Relaxed crystal structures

Nd4O4Se3 (Amm2), relaxed in r2SCAN+rVV10:
{"group": "Amm2", "cell": {"a": 8.459, "b": 4.004, "c": 12.874}, "sites": [["Nd", "2a", 0, 0, 0], ["Nd", "2b", 0.5, 0, 0.0178], ["Nd", "4c", 0.2365, 0, 0.684], ["O", "2a", 0, 0, 0.5879], ["O", "2b", 0.5, 0, 0.6167], ["O", "4c", 0.2438, 0, 0.0878], ["Se", "2a", 0, 0, 0.3113], ["Se", "4c", 0.3533, 0, 0.3565]]}

Ba2NdAlO5 (P21), relaxed in r2SCAN+rVV10:
{"group": "P2_1", "cell": {"a": 7.32, "b": 6.122, "c": 7.517, "beta": 118.34}, "sites": [["Ba", "2a", 0.1372, 0, 0.4016], ["Ba", "2a", 0.2935, 0.504, 0.1416], ["Nd", "2a", 0.41, 0.5002, 0.6752], ["Al", "2a", 0.1673, 0.9871, 0.8358], ["O", "2a", 0.0925, 0.5273, 0.3548], ["O", "2a", 0.2075, 0.0125, 0.0858], ["O", "2a", 0.2303, 0.7198, 0.7956], ["O", "2a", 0.3181, 0.1797, 0.7875], ["O", "2a", 0.5033, 0.7644, 0.5147]]}

Nd3Au3Bi4 (I-43d), relaxed in r2SCAN+rVV10:
{"group": "I-43d", "cell": {"a": 10.212}, "sites": [["Nd", "12a", 0.375, 0, 0.25], ["Au", "12b", 0.875, 0, 0.25], ["Bi", "16c", 0.0887, 0.0887, 0.0887]]}

Nd3Cu3Sb4 (I-43d), relaxed in r2SCAN+rVV10:
{"group": "I-43d", "cell": {"a": 9.699}, "sites": [["Nd", "12a", 0.375, 0, 0.25], ["Cu", "12b", 0.875, 0, 0.25], ["Sb", "16c", 0.0789, 0.0789, 0.0789]]}

BaNdGaO4 (P212121), relaxed in r2SCAN+rVV10:
{"group": "P2_12_12_1", "cell": {"a": 5.834, "b": 7.06, "c": 9.923}, "sites": [["Ba", "4a", 0.0045, 0.0812, 0.4207], ["Nd", "4a", 0.0136, 0.2483, 0.7995], ["Ga", "4a", 0.0123, 0.5367, 0.418], ["O", "4a", 0.001, 0.9028, 0.9218], ["O", "4a", 0.1693, 0.7515, 0.472], ["O", "4a", 0.2423, 0.4463, 0.3041], ["O", "4a", 0.2443, 0.9838, 0.1829]]}

Na5Nd4Ge4O16F (I-4), relaxed in r2SCAN+rVV10:
{"group": "I-4", "cell": {"a": 11.994, "c": 5.669}, "sites": [["Na", "2a", 0, 0, 0], ["Na", "8g", 0.0873, 0.3959, 0.477], ["Nd", "8g", 0.1156, 0.8183, 0.4739], ["Ge", "8g", 0.1025, 0.2478, 0.99], ["O", "8g", 0.0344, 0.2178, 0.724], ["O", "8g", 0.0458, 0.1719, 0.2228], ["O", "8g", 0.1068, 0.3917, 0.0422], ["O", "8g", 0.2035, 0.7599, 0.0767], ["F", "2b", 0, 0, 0.5]]}

Nd2Be2SiO7 (P-421m), relaxed in r2SCAN+rVV10:
{"group": "P-42_1m", "cell": {"a": 7.455, "c": 4.855}, "sites": [["Nd", "4e", 0.1603, 0.6603, 0.4941], ["Be", "4e", 0.3648, 0.8648, 0.0362], ["Si", "2a", 0, 0, 0], ["O", "2c", 0, 0.5, 0.8319], ["O", "4e", 0.359, 0.859, 0.7125], ["O", "8f", 0.0764, 0.1642, 0.8093]]}

Na5Nd4Si4O16F (I-4), relaxed in r2SCAN+rVV10:
{"group": "I-4", "cell": {"a": 11.878, "c": 5.463}, "sites": [["Na", "2a", 0, 0, 0], ["Na", "8g", 0.0885, 0.3949, 0.4859], ["Nd", "8g", 0.1174, 0.816, 0.4793], ["Si", "8g", 0.1013, 0.2477, 0.991], ["O", "8g", 0.0361, 0.2162, 0.7385], ["O", "8g", 0.0455, 0.1832, 0.2228], ["O", "8g", 0.1058, 0.384, 0.0304], ["O", "8g", 0.2012, 0.7696, 0.0512], ["F", "2b", 0, 0, 0.5]]}

CaNd3O4Se2Br (Amm2), relaxed in r2SCAN+rVV10:
{"group": "Amm2", "cell": {"a": 8.585, "b": 4.006, "c": 12.998}, "sites": [["Ca", "2a", 0, 0, 0], ["Nd", "2b", 0.5, 0, -0.0043], ["Nd", "4c", 0.2425, 0, 0.6578], ["O", "2a", 0, 0, 0.5824], ["O", "2b", 0.5, 0, 0.5906], ["O", "4c", 0.2508, 0, 0.0694], ["Br", "2a", 0, 0, 0.3044], ["Se", "4c", 0.3605, 0, 0.3327]]}
